Relaxed structures: Zn0.1875Cd0.8125Se/Hg0.5Mg0.5Se on Zn0.125Cd0.875Se(001)

Each layer is strained to the substrate's lattice, and an alloy is one quasirandom cell.

Bulk Hg0.5Mg0.5Se, strained in its (001) plane (8 Hg, 8 Mg and 16 Se atoms), relaxed in r2SCAN+rVV10:
32
Lattice="8.5659 0 0 0 8.5659 0 0 0 12.0546" pbc="T T T"
Mg 4.284 -0.001 0.691
Mg 4.32 4.318 0.744
Mg 8.563 4.283 0.748
Hg 8.513 8.517 0.684
Se 2.157 4.283 2.123
Se 6.441 4.375 2.195
Se 6.336 8.507 2.239
Se 2.177 8.559 2.161
Hg 2.155 2.145 3.724
Hg 6.412 2.166 3.709
Hg 2.171 6.414 3.745
Mg 6.419 6.429 3.737
Se 8.518 6.437 5.218
Se 8.564 2.147 5.28
Se 4.283 2.174 5.326
Se 4.36 6.35 5.268
Mg 4.283 4.283 6.783
Hg 8.53 4.312 6.839
Hg 4.306 8.527 6.813
Hg 8.563 8.554 6.837
Se 2.206 4.363 8.291
Se 6.322 4.283 8.351
Se 2.154 8.509 8.39
Se 6.428 8.561 8.441
Hg 2.176 2.185 9.844
Mg 6.402 2.166 9.807
Mg 6.396 6.396 9.817
Mg 2.165 6.398 9.862
Se 8.554 6.312 11.22
Se 8.496 2.205 11.297
Se 4.291 6.426 11.309
Se 4.374 2.169 11.382

A superlattice of the two layers (20 Cd, 12 Hg, 12 Mg, 48 Se and 4 Zn atoms), relaxed in r2SCAN:
96
Lattice="8.5659 0 0 0 8.5659 0 0 0 36.028" pbc="T T T"
Cd 8.563 4.296 0.663
Cd 4.285 8.557 0.75
Zn 8.562 8.553 0.706
Cd 4.284 4.3 0.76
Se 2.004 8.558 2.132
Se 6.563 8.563 2.147
Se 2.105 4.291 2.242
Se 6.461 4.284 2.254
Cd 2.055 2.112 3.733
Cd 6.513 2.112 3.748
Cd 2.053 6.455 3.75
Cd 6.513 6.453 3.753
Se 4.28 2.133 5.163
Se 4.282 6.432 5.169
Se 0.006 2.138 5.416
Se 0.002 6.425 5.424
Zn 0.002 0.001 6.709
Cd 4.283 0.002 6.702
Zn 0.002 4.28 6.719
Cd 4.283 4.281 6.704
Se 2.027 -0.001 8.093
Se 6.54 -0.001 8.092
Se 2.022 4.282 8.126
Se 6.545 4.282 8.124
Cd 2.066 2.122 9.66
Cd 6.501 2.122 9.661
Cd 2.067 6.442 9.66
Cd 6.5 6.442 9.661
Se 4.282 2.131 11.098
Se 4.282 6.431 11.102
Se 0.001 2.024 11.312
Se 0.001 6.54 11.314
Cd 4.279 4.279 12.63
Zn 0.003 0 12.726
Cd 4.28 0.001 12.667
Cd 0.002 4.281 12.706
Se 2.045 0.005 14.122
Se 6.521 0 14.111
Se 2.168 4.274 14.207
Se 6.395 4.277 14.195
Cd 2.143 2.115 15.73
Cd 6.422 2.114 15.707
Cd 2.148 6.448 15.704
Cd 6.418 6.447 15.697
Se 8.563 6.329 17.235
Se 4.293 2.131 17.284
Se 8.554 2.203 17.264
Se 4.286 6.452 17.27
Mg 4.292 0.006 18.707
Mg 4.307 4.296 18.686
Hg 8.524 8.536 18.726
Mg 8.554 4.274 18.771
Se 2.169 4.282 20.103
Se 6.408 4.372 20.164
Se 2.201 8.564 20.183
Se 6.331 8.512 20.251
Hg 2.166 2.159 21.724
Hg 6.4 2.181 21.708
Hg 2.183 6.405 21.736
Mg 6.414 6.419 21.721
Se 8.515 6.432 23.189
Se 4.283 2.187 23.336
Se 8.563 2.153 23.263
Se 4.371 6.344 23.263
Mg 4.286 4.29 24.785
Hg 8.528 4.317 24.822
Hg 4.308 8.525 24.801
Hg 8.559 8.552 24.81
Se 6.324 4.285 26.334
Se 2.206 4.373 26.269
Se 2.15 8.516 26.369
Se 6.432 8.556 26.426
Hg 2.185 2.196 27.821
Mg 6.411 2.167 27.772
Mg 2.162 6.405 27.827
Mg 6.395 6.391 27.795
Se 8.554 6.3 29.175
Se 8.495 2.223 29.257
Se 4.287 6.408 29.274
Se 4.387 2.171 29.352
Hg 8.511 8.518 30.664
Mg 4.294 8.553 30.688
Mg 4.315 4.311 30.78
Mg 8.554 4.289 30.77
Se 2.14 4.29 32.15
Se 2.178 8.558 32.124
Se 6.447 4.376 32.23
Se 6.342 8.487 32.222
Hg 2.116 2.123 33.71
Hg 6.446 2.138 33.701
Hg 2.13 6.443 33.747
Mg 6.452 6.444 33.755
Se 4.353 6.424 35.224
Se 8.564 2.018 35.322
Se 4.279 2.15 35.264
Se 8.514 6.55 35.283
